Relaxed point defects in Hf4Mo4CuRe3 (P3m1)

Each is one defect in a periodic cell, named by the atoms that it adds and removes. Nearby atoms may have rearranged, and its site needn't be the most stable one. Unless it was free, the lattice is the bulk crystal's, which may come from another functional.

One Hf vacancy (Cu4Hf15Mo16Re12), relaxed in r2SCAN:
47
Lattice="-2.6163 4.5316 -8.699 0 0 17.3981 7.849 4.5316 -8.699" pbc="T T T"
Mo 2.616 6.076 -10.904
Hf 5.236 6.041 -9.234
Mo 2.62 4.529 -8.687
Mo 7.845 4.53 -8.69
Re 1.279 5.303 -6.516
Re 3.945 5.302 -6.499
Re 6.52 5.301 -6.497
Re 5.233 7.53 -6.463
Hf 5.23 3.019 -4.915
Hf 0 3.126 -4.911
Cu 2.666 4.505 -4.38
Cu 7.797 4.502 -4.38
Hf 5.231 6.061 -3.882
Mo 0 1.569 -2.187
Mo -1.295 3.783 -2.191
Mo 1.286 3.783 -2.201
Mo 3.954 3.759 -2.204
Mo 6.516 3.762 -2.195
Mo 2.602 6.054 -2.195
Hf 2.612 1.508 -0.541
Hf 5.233 6.045 -0.535
Mo 2.616 4.536 0.012
Hf -0.003 3.026 0.624
Hf 5.234 3.022 0.622
Re 1.339 0.773 2.183
Re 2.616 2.988 2.184
Re 1.285 5.297 2.207
Re 3.948 5.297 2.2
Re 6.522 5.298 2.236
Re 5.235 7.528 2.203
Hf 0.091 2.968 3.788
Hf 5.141 2.968 3.799
Cu 2.619 4.588 4.319
Hf 5.248 6.031 4.817
Mo 0.013 1.519 6.508
Mo -1.257 3.747 6.512
Mo 6.495 3.75 6.515
Mo 1.303 3.754 6.498
Mo 3.927 3.758 6.504
Hf 2.613 1.509 8.18
Mo 0.001 0 8.74
Hf 0.003 3.016 9.323
Hf 5.23 3.02 9.318
Re 1.328 0.766 10.941
Re 2.614 2.996 10.906
Cu 0.001 0 13.063
Hf 2.597 1.499 13.519

One Mo vacancy (Cu4Hf16Mo15Re12), relaxed in r2SCAN:
47
Lattice="-2.6163 4.5316 -8.699 0 0 17.3981 7.849 4.5316 -8.699" pbc="T T T"
Hf 2.628 7.553 -13.625
Mo 2.595 6.054 -10.893
Hf 5.265 6.022 -9.253
Hf 2.633 7.541 -8.071
Re -1.293 5.294 -6.511
Re 1.293 5.301 -6.486
Re 3.954 5.296 -6.498
Re 6.533 5.291 -6.512
Re 5.24 7.525 -6.493
Hf 0 3.035 -4.902
Hf 2.611 7.543 -4.906
Cu 2.627 4.527 -4.367
Hf 5.229 6.031 -3.927
Mo 0.037 1.476 -2.176
Mo 1.275 3.734 -2.205
Mo -1.276 3.759 -2.206
Mo 3.957 3.756 -2.196
Mo 6.52 3.793 -2.192
Mo 2.632 6.091 -2.198
Mo 3.97 8.294 -2.17
Hf 2.649 1.535 -0.505
Hf 5.227 6.001 -0.492
Mo 2.606 4.538 0.012
Hf 0.011 3.008 0.588
Hf 2.634 7.548 0.61
Re 2.62 2.987 2.213
Re -1.29 5.294 2.203
Re 1.294 5.296 2.193
Re 3.953 5.294 2.218
Re 6.516 5.296 2.216
Re 5.237 7.538 2.195
Hf -0.005 3.015 3.728
Cu -0.008 0.03 4.338
Cu 2.591 4.522 4.34
Cu 7.831 4.539 4.339
Hf 0.011 6.047 4.761
Hf 5.231 6.045 4.821
Hf 2.556 1.542 4.854
Mo -0.054 1.655 6.523
Mo 1.158 3.742 6.517
Mo 3.959 3.756 6.496
Hf 2.58 1.532 8.136
Mo -2.54 4.486 8.63
Mo 0.004 0.01 8.702
Mo 2.609 4.526 8.697
Hf 0.008 3.017 9.356
Re 2.617 2.998 10.896

One Re vacancy (Cu4Hf16Mo16Re11), relaxed in r2SCAN:
47
Lattice="-2.6163 4.5316 -8.699 0 0 17.3981 7.849 4.5316 -8.699" pbc="T T T"
Hf 2.632 7.542 -13.615
Mo 2.601 6.062 -10.875
Hf 5.215 6.052 -9.223
Mo -2.609 4.53 -8.66
Mo 2.567 4.562 -8.568
Re -1.185 5.303 -6.5
Re 3.88 5.298 -6.487
Re 6.512 5.298 -6.485
Re 5.225 7.513 -6.485
Hf -0.012 2.999 -4.893
Cu 2.619 4.53 -4.388
Hf 0.019 6.037 -3.904
Hf 5.231 6.048 -3.896
Mo 0.003 1.533 -2.187
Mo -1.283 3.765 -2.195
Mo 1.286 3.765 -2.205
Mo 3.949 3.761 -2.202
Mo 6.503 3.763 -2.2
Mo 2.603 6.084 -2.207
Hf 2.611 1.513 -0.55
Hf 5.222 6.051 -0.545
Mo 2.618 4.53 0.028
Hf 0.013 3.014 0.62
Hf 5.237 3.046 0.61
Re 2.655 2.911 2.195
Re 1.288 5.302 2.212
Re 3.938 5.288 2.191
Re 6.524 5.296 2.206
Re 5.242 7.54 2.196
Hf 0.045 2.992 3.758
Hf 5.24 3.041 3.797
Cu 0.007 0.005 4.319
Cu 2.624 4.525 4.319
Cu 7.844 4.533 4.329
Hf 0.002 6.03 4.8
Hf 5.228 6.035 4.816
Mo 0.006 1.556 6.488
Mo -1.284 3.761 6.503
Mo 1.29 3.77 6.511
Mo 3.924 3.775 6.514
Mo 6.501 3.769 6.51
Hf 2.603 1.519 8.17
Mo -0.001 0 8.717
Hf -0.012 3 9.313
Hf 5.195 3.043 9.326
Re 1.336 0.779 10.913
Re 2.587 3.051 10.913

One Cu vacancy (Cu3Hf16Mo16Re12), relaxed in r2SCAN:
47
Lattice="-2.6163 4.5316 -8.699 0 0 17.3981 7.849 4.5316 -8.699" pbc="T T T"
Mo 2.691 6.2 -10.884
Hf 5.247 5.99 -9.183
Mo 2.612 4.553 -8.697
Re 1.269 5.282 -6.483
Re 3.918 5.288 -6.496
Re 6.486 5.299 -6.484
Re 5.215 7.539 -6.526
Hf 5.198 3.002 -4.959
Hf 0.004 2.99 -4.905
Cu 2.641 4.516 -4.357
Mo 7.734 4.466 -4.237
Hf 5.182 6.087 -3.933
Mo 0.01 1.52 -2.193
Mo -1.306 3.716 -2.174
Mo 1.311 3.756 -2.194
Mo 4.098 3.763 -2.185
Mo 2.63 6.047 -2.183
Hf 2.653 1.532 -0.54
Hf 5.194 6.082 -0.484
Mo 7.755 4.478 -0.081
Mo 0.007 0.004 0.037
Mo 2.633 4.518 0.002
Hf -0.015 3.016 0.604
Hf 5.206 3.006 0.657
Re 1.322 0.764 2.226
Re 2.592 2.991 2.216
Re 1.263 5.289 2.205
Re 3.921 5.281 2.203
Re 6.52 5.279 2.173
Re 5.215 7.5 2.215
Hf -0.026 3.041 3.794
Hf 5.199 3.002 3.786
Cu 2.615 4.561 4.342
Hf 2.563 1.48 4.842
Hf 5.246 5.977 4.766
Mo -0.052 1.543 6.525
Mo 6.49 3.747 6.499
Mo -1.295 3.781 6.506
Mo 1.291 3.789 6.505
Mo 3.935 3.786 6.516
Hf 2.585 1.493 8.156
Hf -0.013 3.011 9.303
Hf 5.201 3.004 9.313
Re 1.313 0.758 10.875
Re 2.595 2.982 10.904
Cu 0.002 0.002 13.016
Hf 2.673 1.544 13.577
